Relaxed structures: Fm-3m PbS(111) on F-43m GaAs(111)A

4 cells of PbS(111) on 4 of GaAs(111)A, with [10-1] along [10-1]; the film is strained by −5.0% and −5.0% in the plane and +5.9% along its normal. The learned potential PET-MAD placed the film on the substrate, for up to three pairs of terminations. DFT then relaxed up to 6 Å on each side of the interface, with the rest of the substrate held and the rest of the film rigid, and the same atoms of each slab alone.

The interface (28 As, 28 Ga, 28 Pb and 28 S atoms), relaxed in r2SCAN+rVV10:
112
Lattice="7.9899 0 0 3.9949 6.9194 0 0 0 61.44" pbc="T T F"
Ga 7.988 0.003 6.597
As 3.997 2.302 7.463
As 7.989 2.205 7.888
As 5.909 5.815 7.877
As 10.079 5.814 7.883
Ga 3.997 0.145 8.545
Ga 2.13 3.381 8.539
Ga 5.86 3.387 8.544
Ga 4.004 6.919 9.105
As 5.996 3.461 11.073
As 9.984 3.462 11.07
As 7.991 6.913 11.072
As 3.994 6.918 11.408
Ga 1.998 1.153 11.961
Ga 5.992 1.153 11.961
Ga 3.995 4.613 11.961
Ga 7.99 4.613 11.961
As 1.998 1.153 14.408
As 5.992 1.153 14.408
As 3.995 4.613 14.408
As 7.99 4.613 14.408
Ga 3.995 2.307 15.223
Ga 7.99 2.307 15.223
Ga 5.992 5.766 15.223
Ga 9.987 5.766 15.223
As 3.995 2.307 17.669
As 7.99 2.307 17.669
As 5.992 5.766 17.669
As 9.987 5.766 17.669
Ga 0 0 18.485
Ga 3.995 0 18.485
Ga 1.998 3.46 18.485
Ga 5.992 3.46 18.485
As 0 0 20.931
As 3.995 0 20.931
As 1.998 3.46 20.931
As 5.992 3.46 20.931
Ga 1.998 1.153 21.747
Ga 5.992 1.153 21.747
Ga 3.995 4.613 21.747
Ga 7.99 4.613 21.747
As 1.999 1.154 24.198
As 6.013 1.157 24.199
As 4.004 4.593 24.176
As 8.003 4.573 24.203
Ga 4.005 2.298 25.026
Ga 6 5.751 24.97
Ga 10.003 5.756 24.979
Ga 8.001 2.278 25.123
As 5.735 5.936 27.405
As 10.296 5.952 27.413
As 4 2.343 27.524
Ga 8.01 6.73 27.474
As 7.994 2.298 27.598
Ga 6.074 3.69 28.182
Ga 9.919 3.698 28.178
Pb 1.849 0.958 29.842
Pb 6.121 0.952 29.859
S 6.116 3.699 30.553
S 9.892 3.704 30.552
S 3.985 0.51 31.691
S 7.989 0.237 31.767
Pb 4.004 3.184 32.223
Pb 7.994 2.63 33.218
Pb 6.044 6.104 33.45
Pb 9.924 6.112 33.443
S 1.986 1.52 34.87
S 6.013 1.525 34.867
S 3.993 5.027 35.206
S 7.993 4.994 35.248
Pb 3.99 0.384 36.88
Pb 7.985 0.384 36.88
Pb 5.987 3.844 36.88
Pb 9.982 3.844 36.88
S 3.99 2.691 38.697
S 7.985 2.691 38.697
S 5.987 6.151 38.697
S 9.982 6.151 38.697
Pb 1.992 1.538 40.515
Pb 5.987 1.538 40.515
Pb 3.99 4.997 40.515
Pb 7.985 4.997 40.515
S 3.99 0.384 42.333
S 7.985 0.384 42.333
S 5.987 3.844 42.333
S 9.982 3.844 42.333
Pb 3.99 2.691 44.15
Pb 7.985 2.691 44.15
Pb 5.987 6.151 44.15
Pb 9.982 6.151 44.15
S 1.992 1.538 45.968
S 5.987 1.538 45.968
S 3.99 4.997 45.968
S 7.985 4.997 45.968
Pb 3.99 0.384 47.785
Pb 7.985 0.384 47.785
Pb 5.987 3.844 47.785
Pb 9.982 3.844 47.785
S 5.989 6.179 49.522
S 9.984 6.179 49.522
S 3.991 2.644 49.716
S 7.986 2.644 49.716
Pb 1.996 1.523 51.41
Pb 5.991 1.523 51.41
Pb 3.993 4.978 51.474
Pb 7.988 4.978 51.474
S 5.99 3.869 53.128
S 9.985 3.869 53.128
S 3.992 0.292 53.463
S 7.987 0.292 53.463
Pb 5.991 5.938 54.768
Pb 9.986 5.938 54.768

The strained slab of Fm-3m PbS(111) alone (28 Pb and 28 S atoms), relaxed in r2SCAN+rVV10:
56
Lattice="7.9899 0 0 3.9949 6.9194 0 0 0 38.4" pbc="T T F"
Pb 2.001 1.764 6.809
Pb 5.996 1.764 6.81
S 3.999 0.428 8.016
S 7.995 0.427 8.016
S 6.009 3.859 8.474
S 10.005 3.859 8.474
Pb 4.008 2.686 10.082
Pb 8.003 2.685 10.082
Pb 5.999 6.161 10.129
Pb 9.994 6.161 10.129
S 4.002 5.021 11.777
S 7.997 5.02 11.777
S 2.011 1.549 12.077
S 6.006 1.549 12.077
Pb 4.004 0.38 13.749
Pb 7.999 0.38 13.749
Pb 6.001 3.84 13.749
Pb 9.996 3.84 13.749
S 4.004 2.687 15.566
S 7.999 2.687 15.566
S 6.001 6.146 15.566
S 9.996 6.146 15.566
Pb 2.006 1.533 17.384
Pb 6.001 1.533 17.384
Pb 4.004 4.993 17.384
Pb 7.999 4.993 17.384
S 4.004 0.38 19.201
S 7.999 0.38 19.201
S 6.001 3.84 19.201
S 9.996 3.84 19.201
Pb 4.004 2.687 21.019
Pb 7.999 2.687 21.019
Pb 6.001 6.146 21.019
Pb 9.996 6.146 21.019
S 2.006 1.533 22.837
S 6.001 1.533 22.837
S 4.004 4.993 22.837
S 7.999 4.993 22.837
Pb 4.004 0.38 24.654
Pb 7.999 0.38 24.654
Pb 6.001 3.84 24.654
Pb 9.996 3.84 24.654
S 6.003 6.175 26.391
S 9.998 6.175 26.391
S 4.005 2.64 26.585
S 8 2.64 26.585
Pb 2.01 1.518 28.279
Pb 6.005 1.518 28.279
Pb 4.007 4.973 28.343
Pb 8.002 4.973 28.343
S 6.004 3.865 29.997
S 9.999 3.865 29.997
S 4.006 0.288 30.332
S 8.001 0.288 30.332
Pb 6.005 5.933 31.636
Pb 10 5.933 31.636

The interface (28 As, 28 Ga, 28 Pb and 28 S atoms), relaxed in r2SCAN+rVV10:
112
Lattice="7.9899 0 0 3.9949 6.9194 0 0 0 61.44" pbc="T T F"
As 4.051 2.331 6.576
As 7.944 2.33 6.578
As 5.997 5.704 6.573
Ga 0.418 0.232 7.674
Ga 3.59 0.231 7.672
Ga 2.004 2.982 7.672
Ga 5.997 3.459 7.653
As 5.994 3.458 10.107
As 9.989 3.481 10.081
As 8.008 6.909 10.084
As 11.969 6.908 10.084
Ga 1.998 1.155 10.909
Ga 5.993 1.17 10.905
Ga 4.011 4.605 10.906
Ga 7.975 4.605 10.905
As 1.998 1.153 13.363
As 5.992 1.153 13.363
As 3.995 4.613 13.363
As 7.99 4.613 13.363
Ga 3.995 2.307 14.178
Ga 7.99 2.307 14.178
Ga 5.992 5.766 14.178
Ga 9.987 5.766 14.178
As 3.995 2.307 16.624
As 7.99 2.307 16.624
As 5.992 5.766 16.624
As 9.987 5.766 16.624
Ga 0 0 17.44
Ga 3.995 0 17.44
Ga 1.998 3.46 17.44
Ga 5.992 3.46 17.44
As 0 0 19.886
As 3.995 0 19.886
As 1.998 3.46 19.886
As 5.992 3.46 19.886
Ga 1.998 1.153 20.702
Ga 5.992 1.153 20.702
Ga 3.995 4.613 20.702
Ga 7.99 4.613 20.702
As 1.998 1.153 23.148
As 5.992 1.153 23.148
As 3.995 4.613 23.148
As 7.99 4.613 23.148
Ga 3.997 2.309 23.916
Ga 5.996 5.757 23.937
Ga 7.988 2.314 24.021
Ga 9.987 5.764 23.987
As 3.995 2.307 26.365
As 5.897 5.644 26.376
As 7.973 2.326 26.518
As 10.035 5.729 26.478
Ga 7.929 6.859 26.741
Ga 0.028 0.049 27.332
Ga 2.015 3.397 27.379
Ga 5.955 3.372 27.491
As 4.784 6.348 29.538
Pb 3.881 3.676 29.683
Pb 7.639 5.265 29.936
S 8.014 0.6 31.262
S 3.981 0.544 31.397
S 5.998 4.004 31.699
S 10.012 4.115 31.678
Pb 10.015 6.473 33.048
Pb 5.971 6.438 33.198
Pb 8.017 2.913 33.401
Pb 3.968 2.914 33.51
S 8.032 5.173 35.033
S 4.011 5.178 35.132
S 2.031 1.747 35.234
S 6.017 1.773 35.258
Pb 4.012 0.589 36.95
Pb 8.007 0.589 36.95
Pb 6.01 4.049 36.95
Pb 10.004 4.049 36.95
S 4.012 2.896 38.767
S 8.007 2.896 38.767
S 6.01 6.356 38.767
S 10.004 6.356 38.767
Pb 2.015 1.742 40.585
Pb 6.01 1.742 40.585
Pb 4.012 5.202 40.585
Pb 8.007 5.202 40.585
S 4.012 0.589 42.403
S 8.007 0.589 42.403
S 6.01 4.049 42.403
S 10.004 4.049 42.403
Pb 4.012 2.896 44.22
Pb 8.007 2.896 44.22
Pb 6.01 6.356 44.22
Pb 10.004 6.356 44.22
S 2.015 1.742 46.038
S 6.01 1.742 46.038
S 4.012 5.202 46.038
S 8.007 5.202 46.038
Pb 4.012 0.589 47.855
Pb 8.007 0.589 47.855
Pb 6.01 4.049 47.855
Pb 10.004 4.049 47.855
S 4.014 2.924 49.592
S 8.009 2.924 49.592
S 6.011 6.309 49.786
S 10.006 6.309 49.786
Pb 2.018 1.723 51.544
Pb 6.013 1.723 51.544
Pb 4.016 5.187 51.48
Pb 8.011 5.187 51.48
S 4.015 0.615 53.198
S 8.01 0.615 53.198
S 6.012 3.957 53.533
S 10.007 3.957 53.533
Pb 4.016 2.683 54.837
Pb 8.011 2.683 54.837
